Relaxed structures from a DFT study of a free-standing 1.75 nm thick (0001) film of MoP (P-6m2); 11 atomic layers, both faces Mo-terminated, with 5.5 N atoms/nm² adsorbed in an ordered layer on the top face

They can include metastable forms, forms that only their symmetry keeps from distorting, and reference structures, such as a clean host or a free molecule. Many lattices were held, and may come from another functional.

A film (12 Mo, 1 N and 10 P atoms), relaxed in PBEsol:
23
Lattice="4.8539 2.8024 0 -1.618 2.8024 0 0 0 30.9" pbc="T T F"
Mo 0.074 0.056 7.713
Mo 1.688 2.855 7.717
P 1.69 0.988 9.101
P 3.309 3.791 9.098
Mo 0.073 0.055 10.761
Mo 1.693 2.858 10.765
P 1.692 0.989 12.328
P 3.312 3.793 12.328
Mo 0.074 0.055 13.923
Mo 1.694 2.859 13.929
P 1.689 0.988 15.504
P 3.312 3.793 15.503
Mo 0.074 0.055 17.077
Mo 1.691 2.857 17.088
P 1.7 0.994 18.666
P 3.304 3.789 18.658
Mo 0.083 0.06 20.21
Mo 1.685 2.854 20.267
P 3.357 3.819 21.773
P 1.636 0.957 21.866
Mo 4.691 2.721 23.304
Mo 1.946 3.004 23.447
N 3.176 1.846 24.399

A film (12 Mo, 1 N and 10 P atoms), relaxed in r2SCAN:
23
Lattice="4.8539 2.8024 0 -1.618 2.8024 0 0 0 30.9" pbc="T T F"
Mo 0.077 0.057 7.64
Mo 1.69 2.857 7.643
P 1.692 0.989 9.035
P 3.311 3.792 9.032
Mo 0.074 0.056 10.718
Mo 1.692 2.858 10.723
P 1.692 0.989 12.296
P 3.312 3.793 12.294
Mo 0.073 0.055 13.906
Mo 1.693 2.858 13.914
P 1.69 0.988 15.505
P 3.313 3.794 15.499
Mo 0.073 0.055 17.088
Mo 1.692 2.858 17.102
P 1.697 0.993 18.693
P 3.308 3.791 18.684
Mo 0.075 0.056 20.253
Mo 1.691 2.857 20.305
P 3.354 3.817 21.847
P 1.637 0.958 21.896
Mo 4.706 2.73 23.374
Mo 1.933 2.997 23.515
N 3.167 1.841 24.464

A film (12 Mo, 1 N and 10 P atoms), relaxed in PBEsol:
23
Lattice="4.8539 2.8024 0 -1.618 2.8024 0 0 0 30.9" pbc="T T F"
Mo -0.003 0.008 7.66
Mo 1.613 2.81 7.661
P 1.614 0.942 9.045
P 3.232 3.744 9.045
Mo -0.005 0.007 10.709
Mo 1.612 2.809 10.71
P 1.61 0.94 12.274
P 3.23 3.743 12.276
Mo 1.608 2.807 13.875
Mo 4.849 2.809 13.873
P 1.61 0.94 15.46
P 3.222 3.739 15.452
Mo 1.605 2.805 17.038
Mo 4.845 2.807 17.031
P 1.593 0.93 18.64
P 3.237 3.747 18.609
Mo 1.657 2.835 20.187
Mo 4.779 2.769 20.198
P 1.575 0.92 21.629
P 3.237 3.747 21.973
Mo 0.187 0.118 23.32
Mo 1.499 2.744 23.354
N 1.732 1.01 24.276

A film (12 Mo, 1 N and 10 P atoms), relaxed in r2SCAN:
23
Lattice="4.8539 2.8024 0 -1.618 2.8024 0 0 0 30.9" pbc="T T F"
Mo 1.61 2.808 7.591
Mo 4.848 2.809 7.59
P 1.611 0.94 8.981
P 3.229 3.743 8.982
Mo 1.609 2.808 10.67
Mo 4.847 2.809 10.668
P 1.609 0.939 12.243
P 3.228 3.742 12.244
Mo 1.607 2.806 13.859
Mo 4.846 2.808 13.856
P 3.224 3.74 15.448
P 1.609 0.939 15.458
Mo 1.605 2.805 17.048
Mo 4.844 2.807 17.04
P 3.237 3.747 18.637
P 1.594 0.93 18.662
Mo 1.651 2.832 20.225
Mo 4.779 2.769 20.233
P 1.57 0.917 21.674
P 3.236 3.747 22.037
Mo 0.187 0.118 23.377
Mo 1.506 2.748 23.426
N 1.757 1.024 24.345
